Relaxed crystal structures

Li2BaF4 (I-42d), relaxed in r2SCAN:
{"group": "I-42d", "cell": {"a": 4.234, "c": 22.174}, "sites": [["Ba", "4a", 0, 0, 0], ["Li", "8d", 0.2743, 0.25, 0.125], ["F", "8c", 0, 0, 0.1739], ["F", "8c", 0, 0, 0.3217]]}

Li2BaF4 (Ama2), relaxed in r2SCAN:
{"group": "Ama2", "cell": {"a": 5.529, "b": 14.882, "c": 3.983}, "sites": [["Li", "4b", 0.25, 0.0961, 0], ["Li", "4b", 0.25, 0.2244, 0.4285], ["Ba", "4b", 0.25, 0.4046, 0.0062], ["F", "4a", 0, 0, 0.0088], ["F", "4b", 0.25, 0.0968, 0.5107], ["F", "8c", 0.005, 0.3121, 0.5296]]}

Li2BaF4 (P2), relaxed in r2SCAN:
{"group": "P2", "cell": {"a": 3.969, "b": 4.004, "c": 10.457, "beta": 99.27}, "sites": [["Li", "1a", 0, 0, 0], ["Li", "1d", 0.5, 0.3858, 0.5], ["Li", "2e", 0.1419, 0.9797, 0.3835], ["Ba", "2e", 0.4157, 0.4998, 0.8072], ["F", "1a", 0, 0.5002, 0], ["F", "1c", 0.5, 0.0018, 0], ["F", "2e", 0.0789, 0.9992, 0.193], ["F", "2e", 0.1642, 0.5056, 0.3731], ["F", "2e", 0.3333, 0.0299, 0.6011]]}
